Relaxed point defects in AgAlSSe (Pna21)

Each is one defect in a periodic cell, named by the atoms that it adds and removes. Nearby atoms may have rearranged, and its site needn't be the most stable one. Unless it was free, the lattice is the bulk crystal's, which may come from another functional.

Be in place of one Al atom (Ag16Al15BeS16Se16, charge +1), loosely relaxed in r2SCAN+rVV10:
64
Lattice="-6.8063 -8.1424 6.5394 6.8063 -8.1424 6.5394 -6.8063 8.1424 6.5394" pbc="T T T"
Se 0.669 -3.002 2.664
Al -0.409 -0.957 3.258
S -3.709 -3.281 5.484
S -0.331 -0.873 5.53
Se 2.599 -7.182 5.816
Se -4.081 -7.081 5.884
Se -0.64 -5.132 5.919
Se -4.083 1.088 5.852
Al 0.34 -7.203 6.543
Al 3.738 -5.266 6.525
Al -2.944 -5.113 6.547
Ag -2.699 -1.168 6.474
Al -6.38 0.99 6.526
Al -2.916 3.067 6.505
Ag 0.848 -2.88 6.608
Ag -5.664 -2.387 6.648
Ag -5.907 4.782 6.681
Be -6.031 -7.25 6.778
S -6.371 -7.308 8.769
S 0.358 -7.303 8.802
S -3.053 -4.893 8.793
S 3.749 -4.918 8.753
S -6.497 0.857 8.782
S -3.008 3.204 8.769
Se 0.71 -11.054 9.111
Se 4.102 -9.209 9.129
Se -6.16 -2.994 9.095
Se -2.776 -1.04 9.108
Se -2.754 -9.252 9.161
Se 0.603 -2.868 9.277
Ag -7.535 -5.295 9.696
Ag -0.72 -5.217 9.69
Al -0.503 -0.803 9.748
Ag -4.18 1.199 9.743
Al -3.829 -11.263 9.808
Al 2.996 -11.213 9.781
Al -0.472 -9.117 9.82
Ag -4.091 -6.966 9.784
Ag 2.69 -6.986 9.775
Al -3.862 -3.064 9.795
Al -7.288 -0.996 9.792
Ag -7.539 2.897 9.852
S -0.648 -0.076 12.049
S -3.642 -11.492 12.067
S -0.432 -8.984 12.08
S -10.537 -3.22 12.057
S -3.749 -3.221 12.054
S -7.229 -0.9 12.05
Se -0.776 -14.052 12.151
Se -7.451 -5.16 12.309
Se -0.693 -5.186 12.311
Se -4.041 -7.059 12.378
Al -6.332 -7.142 13.007
Ag -6.091 -2.944 13.022
Ag -2.775 -9.338 13.061
Al -2.955 -5.065 13.073
Ag -2.723 -1.204 13.077
Ag -9.527 -1.126 13.089
S -6.386 -7.212 15.266
S -3.02 -4.913 15.321
Se -2.769 -9.226 15.659
Ag -7.414 -5.072 16.17
Al -3.87 -11.212 16.335
Ag -4.087 -6.962 16.366

Be in place of one Al atom (Ag40Al39BeS40Se40, charge -1), relaxed in r2SCAN+rVV10:
160
Lattice="0 16.2849 0 6.8063 8.1424 -13.0788 -13.6127 8.1424 -6.5394" pbc="T T T"
S -6.456 17.104 -17.506
S -3.037 19.514 -17.365
S -6.441 25.271 -17.37
S -3.033 27.664 -17.374
Se -6.158 29.587 -17.051
Se -2.76 15.211 -17.039
Se -6.164 21.436 -17.046
Se -2.754 23.339 -17.037
Al -3.872 13.216 -16.373
Al -7.247 15.341 -16.423
Al -0.474 15.297 -16.364
Ag -4.226 17.463 -16.428
Ag -7.476 19.109 -16.426
Ag -0.719 19.199 -16.389
Al -3.875 21.338 -16.371
Al -7.262 23.432 -16.367
Al -0.463 23.439 -16.361
Ag -4.112 25.598 -16.387
Ag -0.712 27.338 -16.381
Ag -7.511 27.35 -16.386
S 3.049 13.033 -14.097
S -3.777 13.058 -14.105
S -0.365 15.445 -14.101
S -7.178 15.465 -14.142
S -3.777 21.202 -14.104
S 3.039 21.204 -14.095
S -7.182 23.595 -14.103
S -0.375 23.595 -14.1
Se -0.652 11.13 -13.765
Se -4.06 17.381 -13.798
Se 2.759 17.373 -13.764
Se -7.466 19.276 -13.794
Se -0.65 19.274 -13.769
Se -4.063 25.519 -13.766
Se 2.755 25.505 -13.751
Se -7.465 27.421 -13.765
Al -2.945 11.231 -13.095
Al 3.932 11.202 -13.098
Ag -6.11 13.411 -13.129
Ag 0.726 13.379 -13.12
Ag -9.484 15.125 -13.125
Ag -2.701 15.133 -13.126
Ag 4.127 15.103 -13.119
Al -6.351 17.281 -13.115
Al 0.464 17.277 -13.097
Al -9.751 19.376 -13.095
Al -2.948 19.368 -13.103
Al 3.876 19.374 -13.094
Ag -6.109 21.52 -13.12
Ag 0.712 21.53 -13.116
Ag -9.507 23.268 -13.106
Ag -2.699 23.264 -13.112
Ag 4.204 23.256 -13.137
Al -6.356 25.423 -13.088
Al 0.472 25.421 -13.089
Al -9.759 27.517 -13.083
S 0.365 8.987 -10.825
S -9.851 11.377 -10.827
S -3.039 11.38 -10.832
S 3.78 11.377 -10.829
S -6.446 17.126 -10.849
S 0.363 17.129 -10.836
S -9.847 19.529 -10.835
S -3.049 19.518 -10.84
S 3.766 19.515 -10.833
S -6.44 25.27 -10.826
Se 4.052 7.047 -10.514
Se -6.164 13.301 -10.507
Se 0.649 13.303 -10.503
Se -9.568 15.192 -10.506
Se -2.754 15.198 -10.505
Se 4.055 15.198 -10.5
Se 0.648 21.444 -10.498
Se -6.166 21.454 -10.499
Se -2.754 23.34 -10.497
Se -9.577 23.362 -10.495
Ag 2.714 9.299 -9.858
Ag -0.722 19.195 -9.851
Ag -4.112 9.311 -9.836
Ag -7.529 11.046 -9.828
Ag -0.711 11.054 -9.838
Al -10.688 13.199 -9.803
Al -3.874 13.208 -9.821
Al 2.946 13.197 -9.828
Al -7.279 15.3 -9.832
Al -0.461 15.298 -9.823
Ag -4.124 17.449 -9.846
Ag -10.916 17.456 -9.847
Ag 2.691 17.451 -9.844
Ag -7.521 19.189 -9.849
Al -3.875 21.348 -9.824
Al -10.682 21.36 -9.813
Al 2.946 21.352 -9.824
Al -7.289 23.447 -9.812
Al -0.46 23.441 -9.821
Ag -10.942 25.629 -9.763
S -0.376 7.306 -7.56
S -3.784 13.061 -7.56
S 3.023 13.061 -7.564
S -7.175 15.45 -7.571
S -0.377 15.45 -7.565
S -10.566 21.22 -7.557
S -3.779 21.198 -7.565
S 3.027 21.202 -7.562
S -7.207 23.586 -7.551
S -10.596 13.07 -7.549
Se -4.074 9.235 -7.221
Se 2.746 9.236 -7.231
Se -11.014 9.263 -7.187
Se -7.503 11.125 -7.217
Se -0.659 11.131 -7.223
Se -10.859 17.383 -7.228
Se -4.058 17.373 -7.232
Se 2.744 17.381 -7.231
Se -7.457 19.273 -7.231
Se -0.66 19.27 -7.237
Ag 0.701 5.237 -6.567
Ag -2.703 6.979 -6.567
Al -6.376 9.138 -6.553
Al -9.825 11.188 -6.558
Ag -12.998 13.256 -6.617
Ag -6.126 13.365 -6.578
Ag 0.702 13.392 -6.553
Ag -9.501 15.124 -6.575
Ag -2.694 15.119 -6.553
Al -13.154 17.277 -6.553
Al -6.35 17.278 -6.552
Al -9.753 19.386 -6.556
Ag -6.104 21.537 -6.569
Ag -12.914 21.62 -6.598
Ag -9.599 23.393 -6.605
Be -13.182 9.107 -6.546
Al 0.458 9.134 -6.547
Al -2.953 11.23 -6.547
Al 0.453 17.275 -6.541
Al -2.946 19.37 -6.549
S -6.438 8.985 -4.29
S 0.364 8.986 -4.288
S -3.03 11.383 -4.287
S -6.437 17.128 -4.292
S 0.369 17.143 -4.296
S -3.033 19.518 -4.294
Se 0.636 5.147 -3.957
Se -6.152 5.16 -3.954
Se -2.75 7.057 -3.951
Se -6.148 13.306 -3.957
Se 0.641 13.329 -3.941
Se -2.734 15.208 -3.945
Al -3.859 5.057 -3.27
Al -0.456 7.149 -3.274
Ag -4.114 9.319 -3.301
Ag -0.697 11.062 -3.292
Al -3.853 13.22 -3.276
Ag -4.11 17.455 -3.282
Ag -0.736 2.884 -3.227
Al -0.443 15.343 -3.207
S -0.348 7.292 -1.017
S -0.318 15.56 -0.991
Se -0.635 11.146 -0.676
Se -0.616 2.851 -0.649

Be in place of one Al atom (Ag40Al39BeS40Se40, atomic moments summing to 0.8 μB), relaxed in r2SCAN+rVV10:
160
Lattice="0 16.2849 0 6.8063 8.1424 -13.0788 -13.6127 8.1424 -6.5394" pbc="T T T"
S -6.442 17.104 -17.506
S -3.044 19.506 -17.365
S -6.438 25.275 -17.371
S -3.031 27.663 -17.372
Se -2.759 15.204 -17.057
Se -6.163 21.444 -17.055
Se -6.161 29.586 -17.061
Se -2.753 23.337 -17.043
Al -3.876 13.21 -16.373
Al -7.245 15.332 -16.414
Al -0.466 15.303 -16.363
Ag -4.207 17.433 -16.435
Ag -7.447 19.125 -16.45
Ag -0.721 19.208 -16.393
Al -3.872 21.339 -16.369
Al -7.265 23.439 -16.366
Al -0.462 23.44 -16.363
Ag -4.109 25.595 -16.387
Ag -7.513 27.349 -16.384
Ag -0.71 27.337 -16.382
S 3.06 13.029 -14.094
S -3.774 13.061 -14.108
S -0.365 15.44 -14.101
S -7.171 15.459 -14.14
S -3.775 21.202 -14.105
S 3.039 21.204 -14.095
S -7.175 23.59 -14.103
S -0.371 23.59 -14.101
Se -0.644 11.129 -13.767
Se -4.052 17.379 -13.804
Se 2.762 17.37 -13.769
Se -7.46 19.268 -13.808
Se -0.644 19.274 -13.774
Se -4.054 25.52 -13.768
Se 2.758 25.505 -13.766
Se -7.461 27.42 -13.766
Ag 4.185 23.27 -13.154
Al -2.94 11.232 -13.097
Al 3.93 11.196 -13.094
Ag -6.104 13.402 -13.128
Ag 0.734 13.378 -13.125
Ag -9.478 15.121 -13.126
Ag -2.7 15.135 -13.126
Ag 4.128 15.108 -13.125
Al -6.345 17.277 -13.115
Al 0.466 17.275 -13.096
Al -9.745 19.369 -13.099
Al -2.942 19.369 -13.102
Al 3.875 19.371 -13.093
Ag -6.109 21.511 -13.124
Ag 0.715 21.526 -13.117
Ag -9.502 23.272 -13.12
Ag -2.694 23.265 -13.117
Al -6.349 25.422 -13.091
Al 0.47 25.417 -13.09
Al -9.754 27.516 -13.085
S -6.435 17.122 -10.851
S 0.376 8.988 -10.828
S -9.852 11.369 -10.826
S -3.031 11.377 -10.834
S 3.799 11.367 -10.825
S 0.367 17.128 -10.836
S -9.838 19.53 -10.837
S -3.042 19.515 -10.839
S 3.769 19.511 -10.833
S -6.431 25.275 -10.828
Se 4.058 7.052 -10.526
Se -6.158 13.299 -10.509
Se 0.656 13.293 -10.509
Se -9.564 15.192 -10.509
Se -2.748 15.194 -10.508
Se 4.054 15.196 -10.505
Se 0.655 21.448 -10.501
Se -6.162 21.453 -10.503
Se -2.747 23.34 -10.503
Se -9.572 23.362 -10.503
Ag 2.717 9.292 -9.863
Ag -10.911 17.453 -9.855
Ag -7.511 19.183 -9.852
Ag -0.713 19.201 -9.855
Ag -4.102 9.307 -9.842
Ag -0.709 11.049 -9.842
Ag -7.526 11.05 -9.838
Al -10.681 13.199 -9.81
Al -3.868 13.204 -9.822
Al 2.952 13.194 -9.825
Al -7.272 15.297 -9.832
Al -0.454 15.293 -9.825
Ag -4.114 17.442 -9.847
Ag 2.693 17.447 -9.844
Al -3.868 21.348 -9.826
Al 2.954 21.35 -9.827
Al -10.68 21.358 -9.816
Al -0.454 23.442 -9.82
Al -7.278 23.451 -9.818
Ag -10.932 25.602 -9.771
S -0.377 7.307 -7.56
S -10.603 13.068 -7.551
S -3.786 13.061 -7.559
S 3.027 13.057 -7.562
S -7.174 15.448 -7.57
S -0.377 15.447 -7.565
S -10.57 21.225 -7.554
S -3.777 21.2 -7.563
S 3.033 21.204 -7.565
S -7.207 23.586 -7.551
Se -4.071 9.233 -7.226
Se 2.751 9.23 -7.237
Se -11.011 9.257 -7.193
Se -7.505 11.12 -7.226
Se -0.658 11.131 -7.227
Se -10.855 17.382 -7.234
Se -4.054 17.374 -7.232
Se 2.746 17.38 -7.233
Se -7.454 19.277 -7.234
Se -0.656 19.271 -7.241
Ag 0.706 5.237 -6.583
Ag -2.7 6.981 -6.57
Al -6.371 9.139 -6.55
Al 0.46 9.135 -6.55
Al -9.821 11.195 -6.557
Ag -12.997 13.245 -6.624
Ag -6.125 13.36 -6.585
Ag 0.703 13.389 -6.56
Ag -9.499 15.123 -6.582
Ag -2.694 15.12 -6.56
Al -13.149 17.272 -6.553
Al -6.349 17.278 -6.555
Al -9.751 19.384 -6.554
Ag -6.096 21.537 -6.574
Ag -12.923 21.596 -6.613
Ag -9.585 23.403 -6.622
Be -13.201 9.087 -6.541
Al -2.952 11.23 -6.549
Al 0.455 17.275 -6.547
Al -2.942 19.371 -6.55
S -6.438 8.992 -4.287
S 0.368 8.989 -4.29
S -3.03 11.383 -4.289
S -6.437 17.13 -4.293
S 0.375 17.144 -4.295
S -3.019 19.518 -4.288
Se -6.15 5.162 -3.956
Se 0.641 5.153 -3.967
Se -2.751 7.06 -3.954
Se -6.149 13.307 -3.963
Se 0.642 13.329 -3.945
Se -2.737 15.21 -3.948
Al -3.853 5.059 -3.27
Al -0.455 7.154 -3.277
Ag -4.111 9.32 -3.305
Ag -0.701 11.063 -3.301
Al -3.855 13.218 -3.278
Ag -4.113 17.457 -3.3
Ag -0.711 2.902 -3.241
Al -0.445 15.339 -3.217
S -0.346 7.286 -1.017
S -0.326 15.545 -0.988
Se -0.608 2.84 -0.657
Se -0.636 11.138 -0.683
